Relaxed surfaces of Ti6Ni5Ga (P-1)

Miller indices refer to the conventional cell with roughly a = 4.3 Å, b = 6.3 Å, c = 7.2 Å, alpha = 115.4°, beta = 106.7°, gamma = 91.2°. A slab's termination, or an adsorbate's site, needn't be the most stable one. Unless it was free, the lattice is the bulk crystal's, which may come from another functional.

A (20-1) slab (5 Ga, 25 Ni and 30 Ti atoms, net moment 14.2 μB), relaxed in r2SCAN:
60
Lattice="6.2961 0 0 0.0381 12.2271 0 0 0 23.8154" pbc="T T F"
Ti 4.712 0.088 7.521
Ti 1.562 3.971 7.518
Ti 4.641 4.217 7.528
Ga 0.175 6.229 7.517
Ti 4.624 8.217 7.535
Ti 1.554 8.512 7.705
Ti 1.548 12.146 7.674
Ni 3.234 2.103 7.896
Ni 6.053 2.164 7.875
Ni 2.84 6.216 7.874
Ni 6.089 10.267 7.996
Ni 3.358 10.291 8.054
Ni 5.984 8.03 9.501
Ti 1.44 1.985 9.586
Ni 3.379 8.162 9.611
Ni 5.894 0.179 9.67
Ni 0.231 4.211 9.67
Ni 2.783 4.155 9.664
Ti 4.606 5.931 9.674
Ga 3.25 0.072 9.768
Ti 4.641 2.371 9.845
Ti 1.575 6.393 9.817
Ti 1.561 10.148 9.852
Ti 4.851 10.195 10.006
Ni 0.148 2.048 11.589
Ni 2.747 1.954 11.662
Ti 1.402 12.048 11.773
Ti 4.628 4.002 11.935
Ti 1.562 4.13 11.883
Ni 3.046 6.177 11.908
Ga 6.194 6.177 11.908
Ti 4.53 8.224 11.933
Ti 1.464 8.351 11.881
Ti 4.69 0.305 12.042
Ni 5.944 10.306 12.226
Ni 3.345 10.4 12.153
Ti 1.241 2.159 13.81
Ga 2.804 0.054 14.047
Ti 4.531 2.205 13.963
Ti 4.517 5.96 13.998
Ti 1.451 9.982 13.97
Ti 1.486 6.422 14.142
Ni 5.861 8.143 14.145
Ni 0.198 12.174 14.145
Ni 2.713 4.192 14.204
Ni 3.309 8.198 14.152
Ti 4.652 10.368 14.23
Ni 0.108 4.323 14.315
Ni 2.734 2.062 15.761
Ni 6.299 2.086 15.82
Ni 3.252 6.138 15.941
Ni 0.039 10.19 15.94
Ni 2.858 10.251 15.919
Ti 4.544 0.207 16.141
Ti 4.538 3.842 16.11
Ti 1.342 0.038 16.295
Ti 1.468 4.136 16.281
Ga 5.917 6.124 16.298
Ti 1.451 8.136 16.288
Ti 4.53 8.382 16.297

A (-121) slab (5 Ga, 25 Ni and 30 Ti atoms, net moment 12.1 μB), relaxed in r2SCAN with the first 12 atoms held:
60
Lattice="7.2314 0 0 0.0647 10.5579 0 0 0 23.9013" pbc="T T F"
Ni 4.915 1.95 11.682
Ti 2.977 6.213 11.771
Ni 0.476 10.321 11.783
Ti 5.358 4.557 11.854
Ti 0.36 7.856 11.947
Ti 0.161 2.726 12.048
Ni 2.759 3.641 11.951
Ga 2.792 8.92 11.951
Ti 5.223 9.984 11.954
Ti 2.541 1.07 12.131
Ni 5.108 7.519 12.118
Ni 0.604 5.333 12.219
Ga 0.242 5.34 7.231
Ti 0.096 2.64 7.528
Ti 2.719 1.076 7.583
Ti 2.662 6.456 7.554
Ti 5.118 9.806 7.63
Ti 5.017 4.451 7.677
Ti 0.222 8.026 7.699
Ni 2.662 8.994 7.833
Ni 0.349 0.113 7.896
Ni 4.978 1.897 7.932
Ni 2.432 3.72 7.928
Ni 5.146 6.993 7.854
Ni 3.629 5.534 9.469
Ni 6.316 3.279 9.636
Ga 1.393 1.922 9.75
Ni 1.649 7.3 9.737
Ti 4.108 8.165 9.702
Ti 1.588 9.8 9.749
Ni 3.644 0.473 9.823
Ti 6.167 0.811 9.781
Ti 3.828 3.005 9.822
Ti 1.233 4.631 9.882
Ti 6.242 6.168 9.878
Ni 6.575 8.728 9.905
Ti 6.508 1.115 14.024
Ti 4.285 2.652 14.019
Ni 6.24 9.113 13.996
Ti 1.691 4.277 14.079
Ti 6.584 6.472 14.12
Ni 1.875 6.81 14.078
Ga 4.125 5.361 14.152
Ti 3.995 8.041 14.152
Ti 1.475 9.676 14.199
Ni 3.935 10.54 14.164
Ni 6.435 4.004 14.266
Ni 1.89 1.749 14.432
Ni 0.373 0.29 16.047
Ni 3.087 3.562 15.973
Ni 0.541 5.386 15.969
Ni 5.17 7.17 16.005
Ni 2.922 8.847 16.068
Ti 0.502 2.831 16.224
Ti 5.362 9.815 16.202
Ti 2.857 0.826 16.348
Ti 2.8 6.207 16.319
Ti 0.465 8.035 16.271
Ti 5.423 4.643 16.373
Ga 5.277 1.943 16.67

A (001) slab (2 Ga, 10 Ni and 12 Ti atoms, net moment 5.2 μB), relaxed in r2SCAN with the first 8 atoms held:
24
Lattice="4.2972 0 0 -0.1183 6.295 0 0 0 25.3176" pbc="T T F"
Ti 0.09 1.642 11.487
Ti 0.152 4.873 11.682
Ni 2.396 6.081 11.756
Ni 2.419 3.472 11.854
Ti 2.211 1.539 13.463
Ni 0.119 0.04 13.73
Ga 0.06 3.188 13.73
Ti 2.206 4.837 13.997
Ga 2.173 0.051 7.416
Ti 4.191 4.613 7.456
Ti -0.002 1.629 7.896
Ni 2.069 3.101 7.894
Ni 4.025 6.024 9.402
Ni 4.082 3.436 9.562
Ti 2.008 4.69 9.651
Ti 2.168 1.565 9.856
Ti 0.056 1.528 15.763
Ni 2.21 2.876 15.807
Ni 2.195 0.267 15.867
Ti 0.022 4.753 15.901
Ni 0.059 2.978 17.609
Ni 0.084 0.193 17.653
Ti 2.172 4.732 17.667
Ti 2.217 1.6 17.927

A (1-22) slab (5 Ga, 25 Ni and 30 Ti atoms, net moment 12.7 μB), relaxed in r2SCAN with the first 12 atoms held:
60
Lattice="7.2125 0 0 -0.2401 10.5553 0 0 0 24.0629" pbc="T T F"
Ni 5.631 1.944 11.694
Ti 0.423 6.232 11.909
Ti 2.701 8.093 11.927
Ni 3.133 0.116 12.031
Ti 0.71 0.811 12.017
Ni 0.845 3.28 12.036
Ga 3.013 5.393 12.031
Ni 5.181 7.506 12.027
Ti 5.316 9.976 12.046
Ti 3.324 2.693 12.136
Ti 5.603 4.554 12.154
Ni 0.394 8.842 12.369
Ga 5.873 1.903 7.421
Ti 0.821 6.263 7.501
Ti 5.499 4.637 7.612
Ti 3.316 7.756 7.586
Ti 1.11 0.969 7.736
Ti 3.264 2.737 7.745
Ti 5.728 9.774 7.778
Ni 0.75 3.684 7.913
Ni 0.863 8.732 7.878
Ni 3.185 10.289 7.947
Ni 3.146 5.272 8.027
Ni 5.694 7.251 8.009
Ni 6.949 5.56 9.443
Ni 2.087 7.013 9.609
Ni 6.811 0.513 9.722
Ti 4.352 1 9.751
Ga 4.275 8.773 9.835
Ti 1.761 9.789 9.832
Ti 6.693 3 9.863
Ti 1.879 4.469 9.892
Ni 1.923 1.911 10.028
Ni 4.142 3.533 9.966
Ti 4.594 6.123 9.979
Ti 6.877 8.061 10.025
Ti 6.361 2.725 14.038
Ni 4.103 8.875 14.035
Ti 1.431 4.664 14.084
Ni 1.883 7.253 14.097
Ti 4.264 0.998 14.231
Ga 1.751 2.014 14.228
Ti 4.146 6.317 14.171
Ti 6.545 7.786 14.2
Ti 1.674 9.787 14.312
Ni 6.426 10.274 14.34
Ni 3.939 3.773 14.454
Ni 6.289 5.227 14.62
Ni 2.879 5.515 16.036
Ni 2.84 0.497 16.116
Ni 0.331 3.536 16.054
Ni 5.276 7.103 16.15
Ni 5.163 2.055 16.185
Ti 0.298 1.013 16.285
Ti 2.761 8.05 16.317
Ti 4.915 9.818 16.327
Ti 2.709 3.031 16.477
Ti 0.526 6.149 16.451
Ti 5.205 4.524 16.562
Ga 0.152 8.884 16.642
